Relaxed surfaces of Sr5Al5Ge (P-6m2)

Miller indices refer to the conventional cell with roughly a = 5.8 Å, c = 10.7 Å. A slab's termination, or an adsorbate's site, needn't be the most stable one. Unless it was free, the lattice is the bulk crystal's, which may come from another functional.

A (30-34) slab (40 Al, 8 Ge and 40 Sr atoms), relaxed in r2SCAN+rVV10 with the first 41 atoms held:
88
Lattice="5.7389 0 0 0 37.7323 0 0 0 29.4173" pbc="T T F"
Al 2.869 1.022 12.303
Ge 0 19.918 12.255
Sr 0 32.495 12.255
Sr 2.869 11.121 12.65
Sr 2.869 17.307 12.586
Al 2.869 23.576 12.574
Al 1.387 25.785 12.936
Al 4.352 25.785 12.936
Sr 0 2.686 13.269
Sr 0 9.078 13.332
Al 0 15.386 13.345
Sr 2.869 6.467 13.663
Al 0 12.727 13.711
Ge 2.869 31.622 13.663
Sr 0 29.012 13.994
Al 0 35.281 13.982
Sr 0 22.826 14.058
Al 1.483 37.489 14.344
Al 4.256 37.489 14.344
Sr 2.869 14.391 14.677
Sr 2.869 20.782 14.74
Al 2.869 27.091 14.753
Ge 0 5.594 15.071
Sr 0 18.172 15.071
Al 2.869 24.431 15.119
Sr 2.869 2.984 15.402
Al 2.869 9.253 15.39
Sr 2.869 34.53 15.466
Al 1.387 11.461 15.752
Al 4.352 11.461 15.752
Sr 0 26.096 16.085
Sr 0 32.487 16.149
Al 0 1.063 16.161
Ge 2.869 17.299 16.48
Sr 2.869 29.876 16.48
Al 0 36.136 16.527
Sr 0 14.689 16.811
Al 0 20.957 16.798
Sr 0 8.502 16.874
Al 1.483 23.166 17.16
Al 4.256 23.166 17.16
Sr 0 0.272 7.861
Sr 2.869 35.035 8.144
Al 0 26.066 8.394
Al 1.429 28.227 8.843
Al 4.31 28.227 8.843
Sr 2.869 12.035 9.249
Sr 0 9.045 9.522
Ge 0 34.365 9.546
Al 2.869 0.233 9.574
Sr 2.869 31.48 9.634
Sr 2.869 25.409 9.68
Al 1.365 2.326 10.204
Al 4.374 2.326 10.204
Al 0 29.737 10.46
Sr 0 23.412 10.699
Sr 0 5.491 10.935
Ge 2.869 8.338 10.908
Sr 2.869 20.685 10.918
Al 0 11.987 10.966
Al 0 27.057 10.95
Sr 0 37.129 11.265
Al 1.498 14.064 11.631
Al 4.241 14.064 11.631
Al 2.869 3.725 11.852
Sr 2.869 28.749 11.9
Sr 2.869 35.01 11.932
Sr 2.869 0.004 17.457
Ge 0 29.005 17.477
Sr 2.869 6.291 17.604
Al 2.869 12.756 17.673
Sr 0 3.881 17.806
Al 2.869 10.027 17.927
Al 2.869 32.659 18.148
Sr 2.869 19.769 18.361
Sr 2.869 26.795 18.369
Ge 2.869 2.942 18.602
Al 1.39 34.84 18.666
Al 4.349 34.84 18.666
Sr 0 11.513 18.948
Al 0 24.557 19.055
Al 0 21.873 19.228
Sr 0 31.385 19.647
Sr 0 0.603 19.686
Sr 2.869 23.295 20.26
Al 2.869 36.217 20.53
Al 2.869 33.485 20.649
Sr 0 34.898 21.74

A (11-23) slab (25 Al, 5 Ge and 25 Sr atoms), relaxed in r2SCAN+rVV10 with the first 15 atoms held:
55
Lattice="9.9401 0 0 4.9701 13.7253 0 0 0 26.4099" pbc="T T F"
Al 9.94 2.174 11.232
Sr 6.627 3.134 12.005
Al 8.228 12.489 12.17
Sr 11.597 8.119 12.335
Al 4.97 9.079 13.108
Sr 8.283 9.191 13.198
Al 5.826 11.62 13.25
Ge 3.313 4.727 13.287
Sr 9.94 4.727 13.287
Al 10.796 11.559 13.325
Sr 8.283 0.262 13.376
Al 4.97 0.374 13.467
Sr 1.657 1.335 14.24
Al 13.198 10.689 14.405
Sr 6.627 6.319 14.569
Sr 11.994 11.556 8.016
Al 3.33 2.342 8.101
Al 4.999 12.729 8.636
Sr 8.261 12.836 8.62
Sr 8.219 3.928 8.783
Al 5.761 1.404 8.865
Al 0.928 1.474 8.851
Sr 9.844 8.203 8.873
Al 4.992 3.941 9.05
Ge 12.884 8.505 9.457
Al 8.185 0.618 9.828
Sr 1.916 5.054 9.836
Sr 6.341 9.913 10.016
Al 9.884 10.864 10.768
Sr 5.124 6.556 10.987
Al 10.771 13.381 10.977
Ge 8.435 6.449 11.052
Sr 13.236 11.144 11.145
Al 5.888 13.393 11.096
Sr 3.293 2.051 11.319
Al 9.87 7.204 15.317
Sr 3.293 7.386 15.327
Sr 8.268 12.067 15.438
Al 10.803 9.723 15.482
Ge 8.38 3.038 15.555
Al 5.818 9.786 15.587
Sr 5.063 2.94 15.722
Al 4.888 12.277 15.867
Sr 11.405 13.134 16.537
Al 8.292 8.865 16.674
Sr 1.801 4.428 16.784
Ge 2.878 0.938 17.155
Al 5.929 8.049 17.608
Sr 9.795 1.232 17.722
Al 4.81 5.798 17.68
Al 10.725 7.842 17.699
Sr 8.118 5.522 17.878
Sr 13.284 10.022 17.978
Al 10.053 10.38 18
Sr 7.041 11.571 18.565
